Relaxed structures from a DFT study of these cases:
- Ti (P63/mmc)
- pseudomorphic Ti on W(110)

They can include metastable forms and reference structures, such as a clean host or a free molecule. Learned potentials proposed many of the starting structures, and made any amorphous part.

Whole layers (TiW8, net moment 1.1 μB), relaxed in r2SCAN+rVV10 with the first 2 atoms held:
9
Lattice="2.738 0 0 1.8254 2.5814 0 0 0 37.6" pbc="T T F"
W 0 0 2
W 0.913 1.291 4.236
W 2.737 0 6.475
W 3.649 1.291 8.71
W 2.736 0.001 10.948
W 3.648 1.292 13.183
W 2.735 0.001 15.411
W 3.648 1.292 17.637
Ti 2.735 0.002 19.823

Whole layers (TiW8), relaxed in PBEsol with the first 2 atoms held:
9
Lattice="2.7319 0 0 1.8212 2.5756 0 0 0 37.5154" pbc="T T F"
W 0 0 1.996
W 0.911 1.288 4.226
W 2.731 0 6.458
W 3.642 1.288 8.688
W 2.732 0.001 10.921
W 3.642 1.289 13.152
W 2.731 0.002 15.373
W 3.64 1.29 17.589
Ti 2.728 0.004 19.749

Whole layers (TiW8), relaxed in rev-vdW-DF2 with the first 2 atoms held:
9
Lattice="2.747 0 0 1.8314 2.5899 0 0 0 37.7237" pbc="T T F"
W 0 0 2.007
W 0.916 1.295 4.249
W 2.747 0 6.494
W 3.662 1.296 8.736
W 2.747 0.001 10.981
W 3.662 1.296 13.225
W 2.747 0.002 15.459
W 3.662 1.297 17.687
Ti 2.747 0.003 19.86

Whole layers (TiW8, net moment 0.7 μB), relaxed in RPBE with the first 2 atoms held:
9
Lattice="2.7691 0 0 1.8461 2.6108 0 0 0 38.0271" pbc="T T F"
W 0 0 2.023
W 0.923 1.305 4.284
W 0 0 6.548
W 0.923 1.305 8.807
W 0 0 11.071
W 0.923 1.305 13.332
W 1.846 2.61 15.585
W 0.924 1.305 17.833
Ti 1.847 2.61 20.051

Whole layers (Ti2W8, net moment 0.8 μB), relaxed in r2SCAN+rVV10 with the first 2 atoms held:
10
Lattice="2.738 0 0 1.8254 2.5814 0 0 0 37.6" pbc="T T F"
W 0 0 2
W 0.913 1.291 4.236
W 1.825 2.581 6.475
W 0.914 1.29 8.709
W 1.827 2.581 10.949
W 0.915 1.29 13.184
W 0.004 0 15.414
W 0.919 1.292 17.636
Ti 2.741 0.009 19.931
Ti 1.223 1.084 22.171

Whole layers (Ti2W8, net moment 0.8 μB), relaxed in r2SCAN+rVV10 with the first 2 atoms held:
10
Lattice="2.738 0 0 1.8254 2.5814 0 0 0 37.6" pbc="T T F"
W 0 0 2
W 0.913 1.291 4.236
W 2.737 0 6.476
W 3.648 1.291 8.71
W 2.734 0 10.95
W 3.645 1.291 13.184
W 2.732 0.001 15.415
W 3.642 1.293 17.636
Ti 4.56 2.58 19.932
Ti 3.341 1.505 22.171

Whole layers (Ti2W8, net moment 0.5 μB), relaxed in PBEsol with the first 2 atoms held:
10
Lattice="2.7319 0 0 1.8212 2.5756 0 0 0 37.5154" pbc="T T F"
W 0 0 1.995
W 0.911 1.288 4.226
W 2.731 0.001 6.459
W 3.641 1.289 8.687
W 2.73 0.002 10.922
W 3.64 1.29 13.154
W 2.729 0.002 15.38
W 0.91 1.287 17.594
Ti 2.728 0.003 19.86
Ti 1.263 1.038 22.008

Whole layers (Ti2W8, net moment 0.4 μB), relaxed in rev-vdW-DF2 with the first 2 atoms held:
10
Lattice="2.747 0 0 1.8314 2.5899 0 0 0 37.7237" pbc="T T F"
W 0 0 2.007
W 0.916 1.295 4.249
W 0 0 6.495
W 0.916 1.295 8.735
W 1.832 2.589 10.982
W 0.916 1.294 13.226
W 1.833 2.589 15.465
W 0.921 1.292 17.691
Ti 1.833 2.589 19.969
Ti 1.284 1.035 22.13

Whole layers (Ti2W8, net moment 0.7 μB), relaxed in RPBE with the first 2 atoms held:
10
Lattice="2.7691 0 0 1.8461 2.6108 0 0 0 38.0271" pbc="T T F"
W 0 0 2.023
W 0.923 1.305 4.284
W 2.769 0.001 6.548
W 3.692 1.307 8.806
W 2.769 0.002 11.072
W 3.692 1.308 13.332
W 2.77 0.002 15.588
W 0.926 1.307 17.833
Ti 2.771 0.003 20.149
Ti 1.279 1.059 22.383

Whole layers (Ti3W8, net moment 1.6 μB), relaxed in r2SCAN+rVV10 with the first 2 atoms held:
11
Lattice="2.738 0 0 1.8254 2.5814 0 0 0 37.6" pbc="T T F"
W 0 0 2
W 0.913 1.291 4.236
W 0.001 0 6.475
W 0.914 1.291 8.71
W 0.002 0.001 10.948
W 0.915 1.292 13.182
W 0.002 0.001 15.412
W 0.917 1.291 17.638
Ti 0.006 0 19.897
Ti 1.142 1.135 22.373
Ti 2.72 0.019 24.61

Whole layers (Ti3W8, net moment 0.2 μB), relaxed in PBEsol with the first 2 atoms held:
11
Lattice="2.7319 0 0 1.8212 2.5756 0 0 0 37.5154" pbc="T T F"
W 0 0 1.995
W 0.911 1.288 4.226
W 0 0 6.459
W 3.642 1.288 8.688
W 2.732 0 10.923
W 0.911 1.288 13.152
W 1.822 2.575 15.377
W 3.642 1.289 17.594
Ti 0 0 19.808
Ti 3.382 1.472 22.201
Ti 1.906 2.516 24.305

Whole layers (Ti3W8, net moment 0.1 μB), relaxed in rev-vdW-DF2 with the first 2 atoms held:
11
Lattice="2.747 0 0 1.8314 2.5899 0 0 0 37.7237" pbc="T T F"
W 0 0 2.007
W 0.916 1.295 4.249
W 2.746 0 6.495
W 3.66 1.296 8.736
W 2.744 0.001 10.983
W 3.659 1.296 13.225
W 2.743 0 15.462
W 3.656 1.295 17.693
Ti 4.57 2.589 19.921
Ti 3.379 1.483 22.32
Ti 1.9 2.529 24.437

Whole layers (Ti3W8, net moment 0.6 μB), relaxed in RPBE with the first 2 atoms held:
11
Lattice="2.7691 0 0 1.8461 2.6108 0 0 0 38.0271" pbc="T T F"
W 0 0 2.023
W 0.923 1.305 4.284
W 1.846 2.61 6.548
W 3.691 1.305 8.807
W 4.614 2.609 11.072
W 0.922 1.304 13.331
W 1.845 2.608 15.586
W 3.689 1.303 17.835
Ti 2.767 0 20.096
Ti 3.405 1.507 22.576
Ti 1.899 2.572 24.765

Whole layers (Ti3W8, net moment 1.6 μB), relaxed in r2SCAN+rVV10 with the first 2 atoms held:
11
Lattice="2.738 0 0 1.8254 2.5814 0 0 0 37.6" pbc="T T F"
W 0 0 2
W 0.913 1.291 4.236
W 0 0 6.476
W 0.912 1.291 8.71
W 1.825 2.581 10.95
W 0.913 1.29 13.184
W 1.826 2.581 15.414
W 3.65 1.292 17.64
Ti 2.737 0.003 19.898
Ti 3.42 1.459 22.373
Ti 1.844 2.573 24.61

Whole layers (TiW8), relaxed in r2SCAN+rVV10 with the first 2 atoms held:
9
Lattice="2.738 0 0 1.8254 2.5814 0 0 0 37.6" pbc="T T F"
W 0 0 2
W 0.913 1.291 4.236
W 1.827 2.581 6.474
W 0.915 1.289 8.71
W 1.829 2.579 10.947
W 0.917 1.288 13.177
W 1.831 2.578 15.396
Ti 0.923 1.285 17.659
W 1.838 2.575 19.824

Whole layers (TiW8), relaxed in PBEsol with the first 2 atoms held:
9
Lattice="2.7319 0 0 1.8212 2.5756 0 0 0 37.5154" pbc="T T F"
W 0 0 1.996
W 0.911 1.288 4.226
W 1.821 2.575 6.458
W 0.91 1.286 8.689
W 1.821 2.574 10.922
W 0.91 1.286 13.148
W 1.82 2.573 15.361
Ti 0.91 1.285 17.609
W 1.82 2.573 19.753

Whole layers (TiW8), relaxed in rev-vdW-DF2 with the first 2 atoms held:
9
Lattice="2.747 0 0 1.8314 2.5899 0 0 0 37.7237" pbc="T T F"
W 0 0 2.007
W 0.916 1.295 4.249
W 0 0 6.494
W 0.915 1.295 8.737
W 1.831 2.59 10.983
W 0.915 1.294 13.222
W 1.831 2.589 15.446
Ti 0.915 1.294 17.707
W 4.578 2.589 19.864

Whole layers (TiW8), relaxed in RPBE with the first 2 atoms held:
9
Lattice="2.7691 0 0 1.8461 2.6108 0 0 0 38.0271" pbc="T T F"
W 0 0 2.023
W 0.923 1.305 4.284
W 2.769 0 6.547
W 3.692 1.306 8.807
W 2.769 0.001 11.07
W 3.691 1.307 13.326
W 2.768 0.001 15.569
Ti 3.691 1.306 17.864
W 2.767 0.001 20.052
